Relaxed structures: Pbcn MgNb2O6(100) on I4/mmm XeF2(101)

3 cells of MgNb2O6(100) on 5 of XeF2(101), with [011] along [1-3-1]; the film is strained by +0.4% and −2.5% in the plane and +1.2% along its normal. The learned potential PET-MAD placed the film on the substrate, for up to three pairs of terminations. DFT then relaxed up to 6 Å on each side of the interface, with the rest of the substrate held and the rest of the film rigid, and the same atoms of each slab alone.

The interface (60 F, 18 Mg, 36 Nb, 108 O and 30 Xe atoms), relaxed in r2SCAN+rVV10:
252
Lattice="6.169 4.0714 0 -8.2253 8.1428 0 0 0 56" pbc="T T F"
F -2.081 3.409 6.669
F 2.031 3.409 6.669
F -4.138 7.48 6.669
F -0.025 7.48 6.669
F -2.081 11.552 6.669
Xe 2.036 1.685 7.726
Xe -4.133 5.757 7.726
Xe -0.021 5.757 7.726
Xe 4.092 5.757 7.726
Xe -2.077 9.828 7.726
F -0.015 4.013 8.767
F 4.098 4.013 8.767
F -6.184 8.084 8.767
F -2.071 8.084 8.767
F 2.041 8.084 8.767
F -0.006 1.534 10.283
F -2.062 5.605 10.283
F 2.05 5.605 10.283
F -4.119 9.677 10.283
F -0.006 9.677 10.283
Xe -2.061 3.882 11.355
Xe 2.052 3.882 11.355
Xe -4.117 7.954 11.355
Xe -0.005 7.954 11.355
Xe -2.061 12.025 11.355
F -2.056 2.16 12.419
F 2.056 2.16 12.419
F -4.113 6.231 12.419
F 0 6.231 12.419
F -2.056 10.303 12.419
F 0 3.657 13.926
F 4.113 3.657 13.926
F -6.169 7.728 13.926
F -2.056 7.728 13.926
F 2.056 7.728 13.926
Xe 0 1.911 14.947
Xe -2.056 5.983 14.947
Xe 2.056 5.983 14.947
Xe -4.113 10.054 14.947
Xe 0 10.054 14.947
F 0 0.166 15.969
F -2.056 4.237 15.969
F 2.056 4.237 15.969
F -4.113 8.309 15.969
F 0 8.309 15.969
F 2.056 1.663 17.475
F -4.113 5.734 17.475
F 0 5.734 17.475
F 4.113 5.734 17.475
F -2.056 9.806 17.475
Xe 0 3.989 18.497
Xe 4.113 3.989 18.497
Xe -6.169 8.06 18.497
Xe -2.056 8.06 18.497
Xe 2.056 8.06 18.497
F 0 2.243 19.518
F -6.169 6.314 19.518
F -2.056 6.314 19.518
F 2.056 6.314 19.518
F -4.113 10.386 19.518
F -2.056 3.74 21.025
F 2.056 3.74 21.025
F -4.113 7.811 21.025
F 0 7.811 21.025
F -2.056 11.883 21.025
Xe 2.038 2.015 22.042
Xe -1.986 10.146 22.028
Xe -4.082 6.103 22.094
Xe 0.019 6.102 22.108
Xe 4.096 6.104 22.114
F -6.185 8.409 23.049
F 4.074 4.383 23.144
F -1.936 8.419 23.075
F -4.05 4.407 23.175
F 0.015 4.407 23.179
F -3.873 10.008 24.273
F 0.027 1.767 24.687
F 0.119 9.978 24.677
F 2.02 5.791 25.131
Xe -4.347 8.61 25.596
Xe -2.029 12.183 25.601
Xe 0.048 8.347 25.803
Xe 1.83 4.022 26.126
F -2.732 5.75 26.184
F -2.054 10.373 26.447
Xe -2.321 3.87 26.663
F -0.032 6.585 26.888
F -1.852 1.846 26.959
F 1.64 2.241 26.989
F -5.028 7.258 26.973
Mg 4.626 5.182 28.798
Mg -0.153 6.495 28.856
Mg -5.021 7.782 28.887
O 3.42 3.693 29.21
O -1.407 5.077 29.296
O -6.282 6.392 29.331
O 6.006 4.005 29.438
O -0.04 2.571 29.506
O 1.221 5.296 29.492
O 1.316 7.949 29.464
O -3.47 9.297 29.478
O -2.536 2.543 29.581
O -3.644 6.619 29.555
O -1.179 7.924 29.583
O -5.955 9.288 29.59
Nb -4.541 10.537 30.409
Nb -1.122 3.763 30.477
Nb 0.241 9.151 30.469
Nb 0.704 0.924 30.648
Nb 2.083 6.339 30.662
Nb -2.728 7.687 30.655
O 1.992 2.463 31.681
O -2.813 3.804 31.709
O -1.435 9.214 31.719
O -0.749 1.745 31.796
O 0.623 7.154 31.782
O -4.176 8.516 31.796
O -0.023 4.455 31.938
O -4.843 5.796 31.946
O -3.45 11.234 31.9
O 2.729 5.073 31.968
O -2.074 6.427 31.977
O -6.883 7.798 31.97
Nb 1.429 3.623 33.131
Nb -3.381 4.996 33.138
Nb -2.007 10.414 33.128
Nb 4.372 4.977 33.195
Nb -0.433 6.33 33.2
Nb -5.234 7.69 33.191
O 3.094 3.625 34.08
O 5.788 4.088 34.091
O -1.704 4.982 34.08
O 0.99 5.445 34.091
O -3.808 6.802 34.091
O -0.333 10.41 34.08
O 0.388 2.738 34.311
O 3.854 6.278 34.322
O -0.944 7.635 34.322
O 1.759 8.167 34.311
O -5.742 8.992 34.322
O -3.039 9.524 34.311
Mg -1.156 3.512 35.44
Mg 0.215 8.94 35.44
Mg -4.583 10.297 35.44
Mg 0.774 1.015 35.456
Mg 2.144 6.444 35.456
Mg -2.654 7.801 35.456
O -0.762 1.792 36.589
O 1.936 2.317 36.576
O -2.862 3.674 36.576
O 0.609 7.22 36.589
O -4.189 8.577 36.589
O -1.492 9.103 36.576
O 0.003 4.515 36.801
O 2.696 4.971 36.812
O -4.795 5.872 36.801
O -2.102 6.328 36.812
O -6.901 7.685 36.812
O -3.425 11.301 36.801
Nb 1.417 3.623 37.707
Nb -3.381 4.98 37.707
Nb -2.01 10.409 37.707
Nb 4.354 4.981 37.757
Nb -0.444 6.338 37.757
Nb -5.242 7.695 37.757
O 3.105 3.527 38.931
O 5.837 4.168 38.935
O -1.694 4.884 38.931
O 1.039 5.525 38.935
O -3.759 6.883 38.935
O -0.323 10.312 38.931
O 0.357 2.812 39.123
O 3.79 6.24 39.126
O -1.008 7.597 39.126
O 1.727 8.24 39.123
O -5.806 8.954 39.126
O -3.071 9.598 39.123
Nb 0.73 0.91 40.347
Nb -1.127 3.623 40.3
Nb 2.101 6.338 40.347
Nb -2.697 7.695 40.347
Nb 0.244 9.052 40.3
Nb -4.554 10.409 40.3
O 2.009 2.26 41.24
O -2.789 3.617 41.24
O -1.418 9.045 41.24
O -0.684 1.801 41.255
O 0.687 7.229 41.255
O -4.111 8.586 41.255
O 4.718 3.151 41.47
O -0.08 4.508 41.47
O 2.618 5.034 41.48
O -4.878 5.865 41.47
O -2.18 6.391 41.48
O -6.978 7.749 41.48
Mg 1.461 3.731 42.599
Mg 4.326 4.87 42.617
Mg -3.337 5.088 42.599
Mg -0.472 6.227 42.617
Mg -5.27 7.584 42.617
Mg -1.966 10.517 42.599
O 3.166 3.564 43.735
O 5.866 4.098 43.748
O -1.632 4.922 43.735
O 1.068 5.455 43.748
O -3.73 6.812 43.748
O -0.261 10.35 43.735
O 0.305 2.731 43.964
O 3.78 6.338 43.977
O -1.018 7.695 43.977
O 1.676 8.16 43.964
O -5.816 9.052 43.977
O -3.122 9.517 43.964
Nb 0.742 0.921 44.91
Nb -1.122 3.619 44.873
Nb 2.113 6.349 44.91
Nb -2.686 7.707 44.91
Nb 0.249 9.047 44.873
Nb -4.549 10.404 44.873
O -0.704 1.723 46.129
O 2.02 2.343 46.112
O -2.778 3.7 46.112
O 0.667 7.151 46.129
O -4.131 8.508 46.129
O -1.407 9.129 46.112
O -0.063 4.418 46.294
O 2.68 5.116 46.294
O -4.861 5.775 46.294
O -2.119 6.473 46.294
O -6.917 7.83 46.294
O -3.49 11.203 46.294
Nb 1.407 3.58 47.496
Nb -3.391 4.937 47.496
Nb 4.344 4.951 47.498
Nb -0.454 6.308 47.498
Nb -5.252 7.665 47.498
Nb -2.02 10.365 47.496
O 3.027 3.754 48.399
O -1.771 5.111 48.399
O -0.4 10.539 48.399
O 5.714 3.996 48.452
O 0.916 5.353 48.452
O -3.882 6.71 48.452
O -2.099 2.115 48.776
O 0.534 2.673 48.766
O -0.728 7.543 48.776
O 1.905 8.102 48.766
O -5.526 8.901 48.776
O -2.893 9.459 48.766
Mg 0.905 0.921 49.229
Mg 2.276 6.349 49.229
Mg -2.522 7.706 49.229

The strained slab of Pbcn MgNb2O6(100) alone (18 Mg, 36 Nb and 108 O atoms), relaxed in r2SCAN+rVV10:
162
Lattice="6.169 4.0714 0 -8.2253 8.1428 0 0 0 33.6" pbc="T T F"
Mg 4.663 5.204 6.626
Mg -0.135 6.562 6.625
Mg -4.933 7.918 6.626
O 3.424 3.771 6.989
O -1.374 5.128 6.99
O -6.173 6.485 6.99
O -0.044 2.573 7.202
O 6.023 3.999 7.232
O 1.225 5.357 7.232
O -3.573 6.713 7.232
O 1.327 8.002 7.202
O -3.471 9.359 7.202
O -2.527 2.587 7.284
O -1.156 8.015 7.284
O -5.954 9.373 7.284
Nb 3.697 2.456 8.156
Nb -1.102 3.813 8.156
Nb 0.269 9.242 8.156
Nb 0.739 0.968 8.385
Nb 2.11 6.397 8.385
Nb -2.688 7.754 8.385
O 2.013 2.507 9.413
O -2.785 3.864 9.413
O -1.414 9.293 9.413
O -0.729 1.778 9.512
O 0.642 7.206 9.512
O -4.156 8.563 9.512
O -0.015 4.493 9.65
O -4.813 5.85 9.65
O -3.442 11.278 9.65
O 2.745 5.127 9.696
O -2.053 6.484 9.696
O -6.851 7.841 9.696
Nb 1.442 3.681 10.854
Nb -3.356 5.038 10.854
Nb 4.389 5.022 10.916
Nb -0.409 6.379 10.916
Nb -5.207 7.736 10.916
Nb -1.985 10.466 10.854
O 3.115 3.671 11.801
O 5.809 4.134 11.812
O -1.683 5.028 11.801
O 1.011 5.491 11.812
O -3.787 6.848 11.812
O -0.312 10.457 11.801
O 0.409 2.785 12.032
O 3.876 6.324 12.043
O -0.922 7.681 12.043
O 1.78 8.213 12.032
O -5.72 9.038 12.043
O -3.018 9.571 12.032
Mg 0.795 1.062 13.177
Mg -1.134 3.558 13.161
Mg 2.166 6.49 13.177
Mg -2.632 7.848 13.177
Mg 0.237 8.987 13.161
Mg -4.561 10.344 13.161
O -0.74 1.838 14.31
O 1.957 2.364 14.297
O -2.841 3.721 14.297
O 0.63 7.267 14.31
O -4.168 8.624 14.31
O -1.47 9.149 14.297
O 4.822 3.205 14.521
O 0.024 4.562 14.521
O 2.717 5.017 14.533
O -4.774 5.919 14.521
O -2.081 6.374 14.533
O -6.879 7.731 14.533
Nb 1.438 3.67 15.428
Nb -3.36 5.027 15.428
Nb -1.989 10.455 15.428
Nb 4.375 5.028 15.478
Nb -0.423 6.385 15.478
Nb -5.221 7.742 15.478
O 3.126 3.573 16.652
O 5.859 4.215 16.655
O -1.672 4.93 16.652
O 1.061 5.572 16.655
O -3.737 6.929 16.655
O -0.301 10.359 16.652
O 0.378 2.858 16.844
O 3.811 6.286 16.847
O -0.987 7.643 16.847
O 1.749 8.287 16.844
O -5.785 9.001 16.847
O -3.049 9.644 16.844
Nb -1.106 3.67 18.021
Nb 0.265 9.099 18.021
Nb -4.533 10.456 18.021
Nb 0.751 0.956 18.068
Nb 2.122 6.385 18.068
Nb -2.676 7.742 18.068
O -0.663 1.847 18.975
O 2.031 2.306 18.96
O -2.767 3.663 18.96
O 0.708 7.276 18.975
O -4.09 8.633 18.975
O -1.396 9.092 18.96
O 4.74 3.198 19.191
O -0.058 4.555 19.191
O 2.639 5.081 19.201
O -4.856 5.912 19.191
O -2.159 6.438 19.201
O -6.957 7.795 19.201
Mg 1.482 3.778 20.32
Mg 4.348 4.916 20.337
Mg -3.316 5.135 20.32
Mg -0.45 6.274 20.337
Mg -5.248 7.631 20.337
Mg -1.945 10.563 20.32
O 3.187 3.611 21.456
O 5.887 4.145 21.469
O -1.611 4.968 21.456
O 1.089 5.502 21.469
O -3.709 6.859 21.469
O -0.24 10.397 21.456
O 0.326 2.778 21.685
O 3.802 6.384 21.698
O -0.996 7.741 21.698
O 1.697 8.206 21.685
O -5.795 9.098 21.698
O -3.101 9.563 21.685
Nb 0.763 0.968 22.631
Nb -1.1 3.665 22.593
Nb 2.134 6.396 22.631
Nb -2.664 7.753 22.631
Nb 0.271 9.094 22.593
Nb -4.527 10.451 22.593
O -0.683 1.769 23.85
O 2.041 2.389 23.833
O -2.757 3.747 23.833
O 0.688 7.198 23.85
O -4.11 8.555 23.85
O -1.386 9.175 23.833
O -0.041 4.464 24.015
O 2.701 5.163 24.015
O -4.839 5.821 24.015
O -2.097 6.52 24.015
O -6.895 7.877 24.015
O -3.468 11.25 24.015
Nb 1.428 3.626 25.217
Nb -3.37 4.983 25.217
Nb 4.366 4.998 25.219
Nb -0.433 6.355 25.219
Nb -5.231 7.712 25.219
Nb -1.999 10.412 25.217
O 3.048 3.801 26.12
O -1.75 5.158 26.12
O -6.548 6.515 26.12
O 5.735 4.042 26.173
O 0.937 5.4 26.173
O -3.861 6.757 26.173
O -2.077 2.161 26.497
O 0.555 2.72 26.486
O -0.706 7.59 26.497
O 1.926 8.148 26.486
O -5.505 8.947 26.497
O -2.872 9.505 26.486
Mg 0.927 0.967 26.949
Mg 2.298 6.396 26.949
Mg -2.5 7.753 26.949
